Relaxed structures from a DFT study of the reaction SiHSiH3(g) + H* → SiH2(SiH3)* (insertion in a surface bond) at a surface Ge atom on H-covered Ge(110)

They can include metastable forms and reference structures, such as a clean host or a free molecule. Learned potentials proposed many of the starting structures, and made any amorphous part.

A slab (Ge60H28Si2), relaxed in r2SCAN+rVV10 with the first 24 atoms held:
90
Lattice="12.0007 0 0 0 11.3144 0 0 0 27.5" pbc="T T F"
H 0 0.889 6
H 4 0.889 6
H 8.001 0.889 6
H 2 3.354 6
H 6 3.354 6
H 10.001 3.354 6
H 0 6.546 6
H 4 6.546 6
H 8.001 6.546 6
H 2 9.011 6
H 6 9.011 6
H 10.001 9.011 6
Ge 0 0 7.257
Ge 4 0 7.257
Ge 8.001 0 7.257
Ge 2 4.243 7.257
Ge 6 4.243 7.257
Ge 10.001 4.243 7.257
Ge 0 5.657 7.257
Ge 4 5.657 7.257
Ge 8.001 5.657 7.257
Ge 2 9.9 7.257
Ge 6 9.9 7.257
Ge 10.001 9.9 7.257
Ge 0 1.416 9.236
Ge 4 1.414 9.238
Ge 7.999 1.416 9.236
Ge 2.001 2.829 9.236
Ge 5.998 2.828 9.235
Ge 10 2.828 9.235
Ge 0.001 7.074 9.235
Ge 3.999 7.071 9.244
Ge 7.999 7.073 9.235
Ge 2.001 8.484 9.236
Ge 5.999 8.483 9.235
Ge 10 8.482 9.234
Ge 2.002 4.242 11.228
Ge 5.998 4.246 11.225
Ge 10.003 4.25 11.222
Ge 0.003 5.661 11.226
Ge 4 5.663 11.248
Ge 7.999 5.66 11.227
Ge 1.999 9.897 11.228
Ge 5.999 9.894 11.228
Ge 9.998 9.894 11.226
Ge 4 11.31 11.228
Ge 8 11.312 11.224
Ge 11.997 11.31 11.223
Ge 4.002 1.404 13.223
Ge 8.006 1.426 13.205
Ge 11.993 1.413 13.21
Ge 1.997 2.812 13.208
Ge 5.998 2.825 13.208
Ge 10.002 2.838 13.211
Ge 8 7.069 13.225
Ge 11.999 7.07 13.224
Ge 1.995 8.49 13.228
Ge 6.004 8.489 13.23
Ge 10 8.485 13.223
Ge 3.997 7.08 13.255
Ge 8.017 0.011 15.178
Ge 2.001 4.237 15.174
Ge 5.989 4.252 15.179
Ge 9.999 4.255 15.191
Ge 0.003 5.632 15.189
Ge 3.989 5.648 15.242
Ge 7.993 5.634 15.194
Ge 1.995 9.926 15.195
Ge 6.028 9.937 15.188
Ge 10.003 9.924 15.189
Ge 4.008 11.295 15.204
Ge 11.999 11.311 15.189
H 8.016 0.906 16.432
H 11.994 0.897 16.439
H 1.991 3.35 16.436
H 5.997 3.343 16.424
H 10.001 3.352 16.439
H 0.001 6.529 16.441
H 7.986 6.532 16.447
H 1.966 9.029 16.447
H 9.992 9.035 16.448
H 6.089 9.052 16.444
H 4.006 0.885 16.452
Si 3.811 6.65 17.407
H 4.379 8.02 17.488
H 2.363 6.733 17.746
H 6.345 5.204 18.646
H 4.347 3.859 18.807
Si 4.887 5.238 18.929
H 4.683 5.71 20.323

A slab (Ge60H28Si2), relaxed in r2SCAN+rVV10 with the first 24 atoms held:
90
Lattice="12.0007 0 0 0 11.3144 0 0 0 30" pbc="T T F"
H 0 0.889 6
H 4 0.889 6
H 8.001 0.889 6
H 2 3.354 6
H 6 3.354 6
H 10.001 3.354 6
H 0 6.546 6
H 4 6.546 6
H 8.001 6.546 6
H 2 9.011 6
H 6 9.011 6
H 10.001 9.011 6
Ge 0 0 7.257
Ge 4 0 7.257
Ge 8.001 0 7.257
Ge 2 4.243 7.257
Ge 6 4.243 7.257
Ge 10.001 4.243 7.257
Ge 0 5.657 7.257
Ge 4 5.657 7.257
Ge 8.001 5.657 7.257
Ge 2 9.9 7.257
Ge 6 9.9 7.257
Ge 10.001 9.9 7.257
Ge 0.002 1.416 9.235
Ge 4.001 1.416 9.237
Ge 8.002 1.418 9.235
Ge 2.003 2.829 9.235
Ge 6 2.829 9.238
Ge 10.003 2.827 9.234
Ge 0.003 7.073 9.235
Ge 4.001 7.068 9.248
Ge 8.002 7.07 9.236
Ge 2.003 8.484 9.236
Ge 6.001 8.479 9.228
Ge 10.001 8.482 9.235
Ge 4.004 -0.001 11.228
Ge 8.002 0.002 11.225
Ge 2.005 4.238 11.229
Ge 6.001 4.242 11.234
Ge 10.007 4.243 11.224
Ge 0.006 5.657 11.226
Ge 8.005 5.654 11.228
Ge 2.002 9.901 11.226
Ge 6.003 9.9 11.208
Ge 10.001 9.898 11.225
Ge -0.001 11.312 11.225
Ge 4.002 5.66 11.256
Ge 0 1.409 13.218
Ge 4.008 1.401 13.23
Ge 8.006 1.422 13.215
Ge 2.004 2.811 13.211
Ge 6 2.829 13.227
Ge 10.006 2.831 13.217
Ge 0.002 7.069 13.219
Ge 8.006 7.068 13.219
Ge 1.996 8.492 13.222
Ge 6.012 8.487 13.193
Ge 10.005 8.484 13.218
Ge 4.001 7.091 13.256
Ge 2.016 4.252 15.167
Ge 5.99 4.268 15.197
Ge 10.002 4.259 15.19
Ge 0.008 5.633 15.185
Ge 7.998 5.642 15.195
Ge 2.002 9.913 15.2
Ge 6.034 9.914 15.153
Ge 10.011 9.914 15.191
Ge 0.006 11.303 15.196
Ge 4.018 11.278 15.208
Ge 8.02 11.308 15.182
Ge 4.001 5.679 15.258
H 8.006 0.88 16.442
H 11.999 0.889 16.446
H 2.012 3.367 16.429
H 10.003 3.36 16.441
H 0 6.534 16.433
H 7.997 6.542 16.447
H 1.983 8.998 16.441
H 6.095 8.964 16.361
H 10.002 9.019 16.445
H 4.033 0.857 16.462
H 5.995 3.375 16.454
Si 3.697 6.468 17.503
H 2.224 6.6 17.682
H 4.257 9.604 18.03
H 4.109 5.267 18.289
Si 4.655 8.297 18.607
H 6.135 8.21 18.671
H 4.12 8.221 19.994
